Relaxed structures: I41/a BaMoO4(001) on P-43m Cu3VS4(100)

2 cells of BaMoO4(001) on 2 of Cu3VS4(100), with [1-10] along [011]; the film is strained by −4.4% and −4.4% in the plane and +4.2% along its normal. The learned potential PET-MAD placed the film on the substrate, for up to three pairs of terminations. DFT then relaxed up to 6 Å on each side of the interface, with the rest of the substrate held and the rest of the film rigid, and the same atoms of each slab alone.

The interface (12 Ba, 30 Cu, 12 Mo, 48 O, 40 S and 10 V atoms), relaxed in r2SCAN+rVV10:
152
Lattice="5.3421 5.3421 0 -5.3421 5.3421 0 0 0 60.48" pbc="T T F"
Cu 2.665 2.666 7.284
S 1.368 1.368 8.447
S -1.421 3.92 8.419
S 1.411 6.751 8.42
S -1.375 9.304 8.447
Cu -0.009 2.705 9.712
Cu -2.638 5.33 9.711
Cu 2.629 5.346 9.714
Cu 0.004 7.966 9.714
V 2.668 8.008 9.659
V -2.674 8.008 9.764
S 1.396 3.938 11.008
S -1.406 6.737 11.009
S 3.941 6.736 10.968
S 1.395 9.279 10.969
Cu -2.669 2.671 12.372
Cu 2.669 2.674 12.408
S 1.397 1.397 13.789
S -1.397 3.945 13.789
S 3.945 3.945 13.789
S 1.397 6.739 13.789
V -2.671 2.671 15.063
Cu 0 2.671 15.063
V 2.671 2.671 15.063
Cu -2.671 5.342 15.063
Cu 2.671 5.342 15.063
Cu 0 8.013 15.063
S -1.397 1.397 16.337
S -3.945 3.945 16.337
S 1.397 3.945 16.337
S -1.397 6.739 16.337
Cu -2.671 2.671 17.734
Cu 2.671 2.671 17.734
S 1.397 1.397 19.131
S -1.397 3.945 19.131
S 3.945 3.945 19.131
S 1.397 6.739 19.131
V -2.671 2.671 20.405
Cu 0 2.671 20.405
V 2.671 2.671 20.405
Cu -2.671 5.342 20.405
Cu 2.671 5.342 20.405
Cu 0 8.013 20.405
S -1.397 1.397 21.679
S -3.945 3.945 21.679
S 1.397 3.945 21.679
S -1.397 6.739 21.679
Cu -2.671 2.671 23.076
Cu 2.671 2.671 23.076
S 1.397 1.397 24.473
S -1.397 3.945 24.473
S 3.945 3.945 24.473
S 1.397 6.739 24.473
V -2.671 2.671 25.747
Cu 0 2.671 25.747
V 2.671 2.671 25.747
Cu -2.671 5.342 25.747
Cu 2.671 5.342 25.747
Cu 0 8.013 25.747
S -1.397 1.397 27.021
S -3.945 3.945 27.021
S 1.397 3.945 27.021
S -1.397 6.739 27.021
Cu -2.664 2.675 28.404
Cu 2.673 2.679 28.434
S -1.397 3.962 29.792
S 3.914 3.974 29.838
S 1.408 6.74 29.795
S -3.929 6.753 29.844
Cu -0.009 8.005 31.037
V -2.672 2.688 31.052
Cu 0.015 2.724 31.078
Cu 2.62 5.344 31.132
Cu -2.625 5.367 31.098
V 2.675 2.685 31.151
S -1.38 1.422 32.341
S 1.363 9.312 32.319
S 1.395 3.921 32.414
S -1.357 6.764 32.356
Cu -2.691 2.709 33.599
O 3.439 4.443 34.824
O -1.797 3.946 34.929
O -3.032 6.518 34.917
O 1.925 6.836 35.011
Ba -0.419 7.813 35.582
Ba 0.062 2.307 35.686
Mo -2.679 5.131 35.927
Mo 2.524 5.424 35.928
O -4.239 4.532 36.536
O 1.164 4.5 36.605
O -1.601 5.869 37.114
O 3.698 6.01 37.114
O -1.543 3.215 37.913
O -1.543 8.528 37.919
O 1.256 7.186 38.039
O 1.258 1.817 38.063
Ba -0.005 5.07 39.041
Mo -2.71 7.766 39.008
Mo 2.636 7.771 38.99
Ba -0.024 10.393 39.031
O -3.344 3.704 40.034
O 1.998 3.704 40.034
O -1.962 6.537 40.038
O 3.38 6.537 40.038
O 0.706 1.191 41.259
O -0.674 3.705 41.263
O 0.706 6.534 41.259
O -0.674 9.047 41.263
Mo 0.013 2.446 42.292
Ba -2.658 5.116 42.292
Ba 2.684 5.116 42.292
Mo 0.013 7.788 42.292
O -1.244 1.755 43.322
O 1.269 3.136 43.324
O -1.244 7.097 43.322
O 1.269 8.478 43.324
O -4.072 5.809 44.547
O 1.27 5.809 44.547
O -1.243 4.424 44.553
O 4.099 4.424 44.553
Mo 0.015 5.117 45.581
Ba -2.658 7.786 45.583
Ba 2.685 7.786 45.583
Mo 0.015 10.46 45.581
O -0.673 1.033 46.612
O 0.709 3.866 46.616
O -0.673 6.375 46.612
O 0.709 9.208 46.616
O -1.965 3.862 47.837
O 3.377 3.862 47.837
O -3.345 6.376 47.84
O 1.997 6.376 47.84
Ba 0.014 2.449 48.87
Mo -2.655 5.118 48.867
Mo 2.687 5.118 48.867
Ba 0.014 7.791 48.87
O -3.935 4.458 49.889
O 1.407 4.458 49.889
O -1.372 5.776 49.887
O 3.97 5.776 49.887
O 1.36 1.769 51.14
O -1.323 3.12 51.149
O 1.36 7.111 51.14
O -1.323 8.462 51.149
Mo -2.656 7.787 52.114
Mo 2.686 7.787 52.114
Ba 0.016 5.12 52.179
Ba 0.015 10.462 52.179
O -3.307 3.716 53.13
O 2.035 3.716 53.13
O -2.012 6.513 53.13
O 3.33 6.513 53.13

The strained slab of I41/a BaMoO4(001) alone (12 Ba, 12 Mo and 48 O atoms), relaxed in r2SCAN+rVV10:
72
Lattice="5.3421 5.3421 0 -5.3421 5.3421 0 0 0 32" pbc="T T F"
O -1.891 4.18 6.854
O 3.454 4.181 6.854
O -3.211 6.691 6.904
O 2.128 6.689 6.904
Ba -0.172 2.428 7.773
Ba -0.172 7.771 7.773
Mo -2.758 5.302 7.878
Mo 2.585 5.302 7.879
O -4.243 4.581 8.563
O 1.101 4.579 8.565
O -1.627 5.938 9.092
O 3.714 5.939 9.093
O -1.532 3.213 9.992
O -1.533 8.555 9.992
O 1.244 1.88 10.082
O 1.245 7.223 10.081
Ba -0.036 5.113 11.065
Mo -2.732 7.806 11.052
Mo 2.611 7.806 11.052
Ba -0.037 10.453 11.065
O -3.381 3.735 12.084
O 1.961 3.735 12.084
O -1.999 6.568 12.087
O 3.343 6.568 12.087
O 0.669 1.223 13.308
O -0.712 3.737 13.312
O 0.669 6.565 13.308
O -0.712 9.079 13.312
Mo -0.024 2.477 14.341
Ba -2.696 5.148 14.341
Ba 2.647 5.148 14.341
Mo -0.024 7.819 14.341
O -1.282 1.786 15.371
O 1.232 3.168 15.373
O -1.282 7.129 15.371
O 1.232 8.51 15.373
O -1.281 4.456 16.602
O 4.061 4.456 16.602
O -4.11 5.84 16.596
O 1.232 5.84 16.596
Mo -0.022 5.149 17.63
Ba -2.695 7.817 17.632
Ba 2.647 7.817 17.632
Mo -0.022 10.491 17.63
O -0.71 1.064 18.661
O 0.672 3.897 18.665
O -0.71 6.406 18.661
O 0.672 9.239 18.665
O -2.002 3.894 19.886
O 3.34 3.894 19.886
O -3.383 6.408 19.89
O 1.96 6.408 19.89
Ba -0.023 2.48 20.919
Mo -2.692 5.149 20.916
Mo 2.65 5.149 20.916
Ba -0.023 7.822 20.919
O -3.973 4.49 21.938
O 1.369 4.49 21.938
O -1.41 5.808 21.936
O 3.933 5.808 21.936
O 1.323 1.801 23.19
O -1.36 3.152 23.198
O 1.323 7.143 23.19
O -1.36 8.494 23.198
Ba -0.022 5.151 24.229
Mo -2.693 7.819 24.163
Mo 2.649 7.819 24.163
Ba -0.022 10.493 24.229
O -3.344 3.748 25.179
O 1.998 3.748 25.179
O -2.049 6.544 25.179
O 3.293 6.544 25.179
